Relaxed structures: Fd-3m LaNi2(110) on Ia-3 Y2O3(110)

2 cells of LaNi2(110) on 1 of Y2O3(110), with [1-12] along [1-1-1]; the film is strained by +2.9% and +2.9% in the plane and −3.0% along its normal. The learned potential PET-MAD placed the film on the substrate, for up to three pairs of terminations. DFT then relaxed up to 6 Å on each side of the interface, with the rest of the substrate held and the rest of the film rigid, and the same atoms of each slab alone.

The interface (20 La, 40 Ni, 60 O and 40 Y atoms), relaxed in r2SCAN+rVV10:
160
Lattice="9.167 0 0 -3.0557 8.6428 0 0 0 43.2" pbc="T T F"
O 5.155 0.825 6.589
Y 1.737 5.123 6.636
O 5.423 8.007 6.602
O 3.927 5.138 6.676
Y 4.38 2.929 6.837
O -0.431 5.522 6.799
O 2.05 3.072 6.922
Y -1.753 7.263 6.85
Y 7.308 1.183 7.01
O 6.492 3.27 6.984
Y 4.395 6.605 8.214
O -0.757 8.548 8.215
O 2.039 6.404 8.345
O -0.489 2.272 8.499
Y -1.496 4.283 8.465
Y 1.501 8.625 8.532
O 6.604 6.33 8.621
Y 1.686 2.013 8.818
O 6.793 0.095 8.868
O 4.019 2.173 8.861
Y -1.328 7.403 10.231
O 6.594 3.25 10.279
O 4.067 5.609 10.258
Y 7.82 1.367 10.442
O -0.473 5.261 10.363
O 2.052 3.471 10.528
Y 1.728 5.679 10.461
O 0.85 0.788 10.617
O 0.835 7.836 10.604
Y 4.398 3.394 10.682
O 3.917 8.638 11.992
Y 7.441 4.462 12.068
O -2.329 6.713 12.073
O 3.783 1.839 12.229
Y 1.528 2.161 12.311
Y 4.583 6.482 12.311
O -0.727 2.482 12.392
O 2.329 6.251 12.549
O 5.25 4.326 12.63
Y 1.726 8.502 12.554
Y 7.838 0.94 13.939
O 2.194 3.515 14.018
O -0.862 5.123 14.027
O 0.994 0.853 14.1
Y 4.385 2.96 14.182
Y -1.726 7.282 14.182
O 5.638 1.08 14.346
O 5.117 7.377 14.338
O 0.473 7.704 14.265
Y 1.329 5.542 14.425
O 5.385 4.231 15.734
O 8.173 2.119 15.815
Y 1.329 2.301 15.81
O 2.583 6.624 15.972
Y 4.583 0 16.053
O 3.529 2.018 16.135
Y -1.528 4.321 16.053
Y 4.782 6.342 16.297
O -2.061 6.524 16.291
O 0.727 4.412 16.372
Y 4.782 3.101 17.681
O 5.638 0.939 17.842
O 0.994 1.265 17.769
O 0.473 7.563 17.761
Y 7.838 1.361 17.924
Y 1.726 5.683 17.924
O 5.117 7.789 18.007
O 6.973 3.52 18.08
O 3.917 5.128 18.088
Y -1.726 7.703 18.168
O 0.844 4.326 19.464
Y 4.367 0.152 19.588
O 3.801 2.393 19.571
O 6.861 6.165 19.726
Y 1.534 2.165 19.767
Y 4.61 6.463 19.753
O 2.344 6.831 19.862
O 8.437 1.916 20.011
Y -1.338 4.178 20.04
O 2.182 0.004 20.178
Y 1.714 5.296 21.396
O 4.026 5.161 21.483
O 5.279 7.815 21.477
O 5.146 0.803 21.611
Y 4.406 2.986 21.731
O 2.087 3.1 21.748
O 6.603 3.353 21.739
Y -1.7 7.252 21.793
Y 7.38 1.175 21.852
O -0.489 5.375 21.858
Y 4.394 6.63 23.115
O 2.079 6.456 23.25
O -0.486 2.13 23.285
O -0.748 8.528 23.385
Y 1.691 2.01 23.531
Y -1.476 4.268 23.54
O 6.44 6.103 23.628
Y 4.593 0.05 23.721
O 6.854 0.028 23.806
O 3.95 2.295 23.902
Ni 5.121 3.046 25.264
Ni -0.855 8.008 25.306
La 2.097 5.458 25.392
La 8.256 1.181 25.501
Ni 3.5 7.795 25.63
Ni 0.412 3.65 25.778
La 5.941 6.115 26.21
Ni -0.495 5.783 26.42
Ni 7.191 3.55 26.456
Ni 1.189 7.807 26.644
Ni 5.734 1.221 26.743
La 2.81 1.881 26.696
Ni 5.117 3.401 27.778
Ni -1.085 7.735 27.756
Ni 3.633 7.492 27.868
Ni 0.58 3.115 28.008
La 1.465 5.808 28.791
La 7.534 1.526 28.895
La -1.696 4.882 28.986
Ni 4.408 5.426 29.01
Ni 5.91 7.551 29.002
La 4.433 0.445 29.13
Ni 1.316 1.056 29.121
Ni 2.898 3.247 29.112
Ni 5.185 3.24 30.256
Ni -0.935 7.53 30.257
Ni 3.624 7.557 30.317
Ni 0.558 3.264 30.363
La -0.171 0.53 31.515
Ni 5.916 1.099 31.512
La 2.834 1.65 31.512
Ni 7.442 3.247 31.512
La 2.885 4.852 31.515
Ni -0.195 5.421 31.512
La 5.889 5.972 31.512
Ni 1.331 7.568 31.512
Ni 0.616 3.216 32.77
Ni 5.103 3.289 32.771
Ni 3.672 7.538 32.77
Ni -1.008 7.61 32.771
La 4.399 0.544 33.874
La 7.443 1.632 33.884
La -1.713 4.866 33.874
La 1.332 5.954 33.884
Ni 1.333 1.091 34.157
Ni 2.858 3.251 34.156
Ni 4.389 5.413 34.157
Ni 5.914 7.572 34.156
Ni 0.651 3.191 35.303
Ni 5.066 3.31 35.295
Ni 3.707 7.512 35.303
Ni -1.045 7.632 35.295
Ni 5.911 1.086 36.137
Ni 7.441 3.243 36.139
Ni -0.2 5.407 36.137
Ni 1.33 7.564 36.139
La 8.719 0.734 36.648
La 3.097 1.471 36.619
La 2.608 5.055 36.648
La 6.153 5.793 36.619

The strained slab of Fd-3m LaNi2(110) alone (20 La and 40 Ni atoms), relaxed in r2SCAN+rVV10:
60
Lattice="9.167 0 0 -3.0557 8.6428 0 0 0 25.6" pbc="T T F"
La 1.98 6.464 6.763
La 7.465 1.901 7.021
Ni 4.193 4.208 7.991
La 2.35 1.953 8.211
La 5.92 6.453 8.226
Ni 1.007 8.331 8.316
Ni 3.359 8.541 8.301
Ni 5.079 1.876 8.43
Ni -0.361 4.016 8.364
Ni 0.04 6.221 8.481
Ni 6.519 3.815 8.629
Ni 8.945 0.459 9.205
Ni -1.1 7.899 9.7
La 2.457 5.308 9.919
Ni 0.625 2.907 10.052
Ni 4.787 3.431 10.158
Ni 4.08 7.562 10.187
La 7.247 1.804 10.824
La 4.315 0.141 10.961
La -1.194 5.171 11.002
Ni 1.264 0.995 11.192
Ni 6.157 7.566 11.153
Ni 2.777 2.908 11.292
Ni 4.822 5.5 11.307
Ni 0.543 3.219 12.435
Ni -0.886 7.584 12.423
Ni 5.198 3.198 12.454
Ni 3.625 7.568 12.467
La -0.154 0.51 13.602
Ni 5.933 1.079 13.599
La 2.851 1.63 13.6
Ni 7.46 3.226 13.6
La 2.902 4.831 13.602
Ni -0.178 5.4 13.599
La 5.907 5.951 13.6
Ni 1.348 7.548 13.6
Ni 0.634 3.196 14.857
Ni 5.12 3.268 14.858
Ni 3.689 7.517 14.857
Ni -0.991 7.59 14.858
La 4.416 0.524 15.962
La 7.46 1.612 15.971
La -1.695 4.845 15.962
La 1.349 5.933 15.971
Ni 1.351 1.071 16.244
Ni 2.876 3.231 16.244
Ni 4.406 5.392 16.244
Ni 5.931 7.552 16.244
Ni 0.669 3.171 17.391
Ni 5.084 3.29 17.383
Ni 3.725 7.492 17.391
Ni -1.028 7.611 17.383
Ni 5.929 1.065 18.224
Ni 7.459 3.222 18.227
Ni -0.183 5.387 18.224
Ni 1.347 7.544 18.227
La 8.737 0.713 18.736
La 3.115 1.451 18.707
La 2.626 5.035 18.736
La 6.17 5.772 18.707

The interface (20 La, 40 Ni, 60 O and 40 Y atoms), relaxed in r2SCAN+rVV10:
160
Lattice="9.167 0 0 -3.0557 8.6428 0 0 0 43.2" pbc="T T F"
O 3.828 2.338 6.624
O 0.858 4.26 6.56
Y 4.315 0.217 6.75
O 6.652 5.924 6.779
O 2.449 6.985 6.821
Y 1.542 2.227 6.929
Y 4.61 6.529 6.956
O -0.659 1.963 7.131
Y -1.24 4.171 7.103
O 2.268 0.02 7.168
Y 1.724 5.346 8.27
O 4.039 5.229 8.547
O 5.252 7.834 8.505
O 5.252 0.819 8.569
Y -1.715 7.266 8.58
Y 4.409 2.998 8.659
O 2.087 3.108 8.846
O 6.603 3.384 8.802
O -0.465 5.402 8.803
Y 7.477 1.26 8.907
O -0.732 8.544 10.216
O 2.057 6.441 10.291
Y 4.379 6.633 10.337
O -0.462 2.312 10.483
Y 4.58 0.002 10.569
Y -1.515 4.332 10.555
O 6.586 6.342 10.618
Y 1.736 2.026 10.786
O 4.054 2.213 10.787
O 6.852 0.077 10.879
Y -1.329 7.422 12.176
O 6.584 3.242 12.256
O -0.473 5.26 12.337
O 4.05 5.587 12.264
Y 7.838 1.361 12.42
Y 1.726 5.683 12.42
O 2.061 3.468 12.502
O 0.862 0.806 12.583
O 0.861 7.841 12.575
Y 4.385 3.381 12.663
Y 7.441 4.462 14.048
O 3.917 8.638 13.972
O -2.329 6.713 14.053
O 3.783 1.839 14.209
Y 1.528 2.161 14.291
Y 4.583 6.482 14.291
O -0.727 2.482 14.372
O 2.329 6.251 14.529
Y 1.726 8.502 14.534
O 5.25 4.326 14.61
Y 7.838 0.94 15.919
O 2.194 3.515 15.998
O -0.862 5.123 16.007
O 0.994 0.853 16.079
Y 4.385 2.96 16.162
Y -1.726 7.282 16.162
O 0.473 7.704 16.244
O 5.638 1.08 16.326
O 5.117 7.377 16.317
Y 1.329 5.542 16.405
O 5.385 4.231 17.714
O 8.173 2.119 17.795
Y 1.329 2.301 17.79
Y 4.583 0 18.033
Y -1.528 4.321 18.033
O 2.583 6.624 17.952
O 3.529 2.018 18.115
Y 4.782 6.342 18.276
O -2.061 6.524 18.271
O 0.727 4.412 18.352
O 0.999 1.251 19.745
Y 4.779 3.083 19.695
O 0.461 7.569 19.746
O 5.63 0.928 19.848
Y 7.831 1.358 19.883
Y 1.725 5.692 19.864
O 3.896 5.103 20.027
O 5.125 7.778 19.973
O 6.978 3.529 20.089
Y -1.737 7.689 20.145
O 0.841 4.292 21.418
Y 4.339 0.115 21.567
O 3.77 2.35 21.585
O 6.863 6.154 21.725
Y 4.606 6.402 21.741
Y 1.52 2.131 21.775
O 2.368 6.83 21.786
O 8.446 1.898 21.987
Y -1.355 4.172 22.103
O -0.905 8.631 22.115
Y 1.714 5.234 23.214
O 3.982 5.045 23.348
O 5.193 7.695 23.506
Y 7.222 1.029 23.569
O 6.526 3.211 23.624
O 5.041 0.681 23.674
Y -1.718 7.307 23.652
Y 4.29 2.866 23.797
O 1.946 3.042 23.825
O -0.365 5.566 23.828
Ni 4.198 0.061 25.337
Ni 6.818 3.899 25.406
La 4.157 6.327 25.386
Ni 5.766 8.492 25.623
Ni 2.559 4.004 25.708
La 0.708 2.287 25.796
La 0.228 5.808 26.338
Ni -1.056 8.366 26.494
Ni 6.542 6.2 26.602
Ni 3.416 1.895 26.735
Ni 4.86 3.989 26.765
La 6.405 1.283 26.87
Ni 7.203 4.089 27.806
Ni 1.036 8.379 27.827
Ni 2.491 4.242 27.941
Ni 5.652 8.493 27.933
La 4.644 5.902 28.894
La 1.708 1.515 28.984
Ni 0.223 4.165 29.028
Ni 7.921 2.018 29.116
Ni 1.712 6.332 29.083
La -1.334 6.855 29.076
La 4.748 2.637 29.203
Ni 3.273 8.474 29.171
Ni 7.077 4.177 30.312
Ni 0.965 8.493 30.317
Ni 2.491 4.166 30.372
Ni 5.597 8.474 30.366
La 6.362 1.431 31.569
Ni 3.282 2 31.566
La 0.2 2.551 31.566
Ni 4.809 4.148 31.566
La 0.251 5.753 31.569
Ni 6.338 6.322 31.566
La 3.256 6.873 31.566
Ni -1.303 8.469 31.566
Ni 7.149 4.117 32.824
Ni 2.469 4.19 32.825
Ni 1.038 8.439 32.824
Ni 5.525 8.511 32.825
La 1.765 1.445 33.928
La 4.809 2.534 33.937
La 4.821 5.767 33.928
La -1.302 6.855 33.937
Ni 7.867 1.992 34.211
Ni 0.225 4.152 34.21
Ni 1.755 6.314 34.211
Ni 3.28 8.473 34.21
Ni 2.433 4.211 35.349
Ni 5.488 8.533 35.349
Ni 7.185 4.092 35.357
Ni 1.073 8.413 35.357
Ni 3.278 1.987 36.191
Ni 4.808 4.144 36.193
Ni 6.333 6.308 36.191
Ni -1.304 8.465 36.193
La 6.086 1.635 36.702
La 0.464 2.372 36.673
La -0.026 5.956 36.702
La 3.519 6.694 36.673

The interface (20 La, 40 Ni, 60 O and 40 Y atoms), relaxed in r2SCAN+rVV10:
160
Lattice="9.167 0 0 -3.0557 8.6428 0 0 0 44.8" pbc="T T F"
O 0.858 4.26 7.026
O 3.828 2.338 7.089
Y 4.315 0.217 7.215
O 6.652 5.924 7.244
O 2.449 6.985 7.287
Y 1.542 2.227 7.394
Y 4.61 6.529 7.421
O 2.268 0.02 7.633
O -0.659 1.963 7.596
Y -1.24 4.171 7.568
Y 1.724 5.346 8.735
O 5.252 0.819 9.034
O 4.039 5.229 9.012
Y -1.715 7.266 9.045
O 5.252 7.834 8.97
Y 4.409 2.998 9.125
O 2.087 3.108 9.312
O 6.603 3.384 9.267
O -0.465 5.402 9.268
Y 7.477 1.26 9.372
O -0.732 8.544 10.682
O 2.057 6.441 10.757
Y 4.379 6.633 10.802
O -0.462 2.312 10.948
Y 4.58 0.002 11.035
Y -1.515 4.332 11.02
O 6.586 6.342 11.083
O 6.852 0.077 11.344
Y 1.736 2.026 11.252
O 4.054 2.213 11.252
Y -1.329 7.422 12.642
O 6.584 3.242 12.721
O 4.05 5.587 12.729
O -0.473 5.26 12.802
Y 7.838 1.361 12.885
Y 1.726 5.683 12.885
O 0.862 0.806 13.049
O 2.061 3.468 12.967
O 0.861 7.841 13.04
Y 4.385 3.381 13.128
O 3.917 8.638 14.437
Y 7.441 4.462 14.513
O -2.329 6.713 14.518
O 3.783 1.839 14.675
Y 1.528 2.161 14.756
O -0.727 2.482 14.838
Y 4.583 6.482 14.756
O 2.329 6.251 14.994
Y 1.726 8.502 14.999
O 5.25 4.326 15.075
Y 7.838 0.94 16.384
O 0.994 0.853 16.545
O 2.194 3.515 16.463
O -0.862 5.123 16.472
Y 4.385 2.96 16.627
Y -1.726 7.282 16.627
O 0.473 7.704 16.71
O 5.638 1.08 16.791
O 5.117 7.377 16.783
Y 1.329 5.542 16.87
O 5.385 4.231 18.179
O 8.173 2.119 18.261
Y 1.329 2.301 18.255
O 2.583 6.624 18.417
Y 4.583 0 18.498
Y -1.528 4.321 18.498
O 3.529 2.018 18.58
Y 4.782 6.342 18.742
O -2.061 6.524 18.736
O 0.727 4.412 18.818
Y 4.816 3.1 20.092
O 5.67 0.932 20.243
O 0.99 1.271 20.214
O 0.479 7.529 20.183
Y 7.848 1.395 20.414
Y 1.72 5.652 20.403
O 5.132 7.804 20.436
O 3.914 5.122 20.506
O 7.01 3.549 20.609
Y -1.719 7.713 20.557
O 3.758 2.372 21.864
Y 4.444 0.1 21.967
O 0.892 4.314 22.074
Y 1.558 2.171 22.249
O 6.87 6.171 22.157
Y 4.545 6.494 22.209
O 2.323 6.75 22.339
O 2.233 0.031 22.508
O -0.683 1.937 22.553
Y -1.288 4.204 22.677
O 5.478 0.944 23.648
Y 4.533 2.945 23.838
O 4.083 5.113 23.874
Y -1.71 7.382 23.905
O 5.267 7.76 23.933
Y 1.802 5.166 24.007
O 2.289 2.876 24.27
O -0.345 5.754 24.331
Y 7.463 1.117 24.352
O 6.671 3.361 24.37
La 4.756 6.302 25.864
La 2.409 1.85 26.42
La 6.344 3.202 26.88
La -0.314 6.455 26.854
Ni 2.569 6.446 27.017
Ni 7.143 0.045 27.116
Ni -0.307 1.962 27.135
Ni 1.309 4.204 27.222
Ni 3.658 4.111 28.114
Ni -2.515 8.386 28.053
Ni 1.929 8.494 28.197
Ni -0.892 4.114 28.36
La 4.644 6.676 29.235
Ni 4.334 1.973 29.277
Ni -0.262 8.421 29.294
Ni 5.926 4.075 29.421
Ni -1.684 6.257 29.368
La 7.335 1.276 29.467
La 1.352 2.385 29.483
La 1.481 5.756 29.558
Ni -2.51 8.379 30.632
Ni 2.047 8.425 30.646
Ni -0.978 4.076 30.738
Ni 3.648 4.08 30.652
La 2.864 1.349 31.915
Ni -0.216 1.918 31.912
La 5.868 2.469 31.912
Ni 1.31 4.065 31.912
La 5.92 5.67 31.915
Ni 2.84 6.239 31.912
La -0.243 6.79 31.912
Ni 4.366 8.387 31.912
Ni -0.982 4.07 33.163
Ni 3.597 4.075 33.156
Ni -2.515 8.397 33.156
Ni 2.074 8.392 33.163
La 7.378 1.403 34.444
La 1.357 2.42 34.443
La 1.267 5.724 34.444
La 4.413 6.741 34.443
Ni 4.366 1.912 34.465
Ni 5.89 4.068 34.465
Ni -1.746 6.233 34.465
Ni -0.222 8.389 34.465
Ni 3.689 4.008 35.549
Ni -2.422 8.329 35.549
Ni -1.077 4.135 35.553
Ni 1.978 8.457 35.553
Ni -0.221 1.911 36.753
Ni 1.301 4.069 36.754
Ni 2.835 6.232 36.753
Ni 4.357 8.391 36.754
La 2.617 1.527 37.501
La 6.111 2.297 37.505
La 5.673 5.848 37.501
La 0 6.618 37.505
Ni -0.937 4.033 37.792
Ni 3.54 4.109 37.785
Ni -2.571 8.43 37.785
Ni 2.119 8.355 37.792

The strained slab of Fd-3m LaNi2(110) alone (20 La and 40 Ni atoms), relaxed in r2SCAN+rVV10:
60
Lattice="9.167 0 0 -3.0557 8.6428 0 0 0 25.6" pbc="T T F"
La 5.21 8.474 6.751
Ni 6.152 0.18 7.532
La 6.326 3.55 7.732
La 3.242 1.577 7.899
La -0.2 6.57 7.907
Ni 2.931 6.24 8.17
Ni 0.133 2.011 8.267
Ni 1.459 4.149 8.309
Ni 3.781 3.98 9.17
Ni -2.217 8.407 9.162
Ni -0.824 4.07 9.263
Ni 1.897 8.207 9.32
La 4.868 6.516 9.912
La 7.345 1.141 10.206
Ni 4.44 1.851 10.358
Ni 6.071 3.901 10.383
Ni -1.539 6.176 10.373
Ni -0.164 8.333 10.451
La 1.34 2.379 10.55
La 1.62 5.695 10.57
Ni -0.916 3.99 11.707
Ni 3.783 4.003 11.666
Ni -2.453 8.301 11.665
Ni 2.193 8.368 11.718
La 2.956 1.286 12.915
Ni -0.124 1.855 12.912
La 5.961 2.406 12.913
Ni 1.403 4.003 12.913
La 6.012 5.607 12.915
Ni 2.932 6.176 12.912
La -0.15 6.727 12.913
Ni 4.458 8.324 12.913
Ni -0.889 4.008 14.164
Ni 3.689 4.013 14.157
Ni -2.422 8.334 14.157
Ni 2.166 8.329 14.164
La 7.471 1.34 15.445
La 1.449 2.357 15.444
La 1.359 5.662 15.445
La 4.505 6.679 15.444
Ni 4.458 1.849 15.466
Ni 5.982 4.005 15.466
Ni -1.653 6.171 15.466
Ni -0.129 8.326 15.466
Ni 3.781 3.946 16.55
Ni -2.33 8.267 16.55
Ni -0.985 4.073 16.554
Ni 2.071 8.394 16.554
Ni -0.128 1.848 17.753
Ni 1.394 4.007 17.754
Ni 2.927 6.169 17.753
Ni 4.449 8.328 17.754
La 2.71 1.464 18.501
La 6.204 2.234 18.506
La 5.765 5.786 18.501
La 0.092 6.556 18.506
Ni -0.845 3.971 18.792
Ni 3.632 4.046 18.786
Ni 2.211 8.292 18.792
Ni -2.479 8.368 18.786
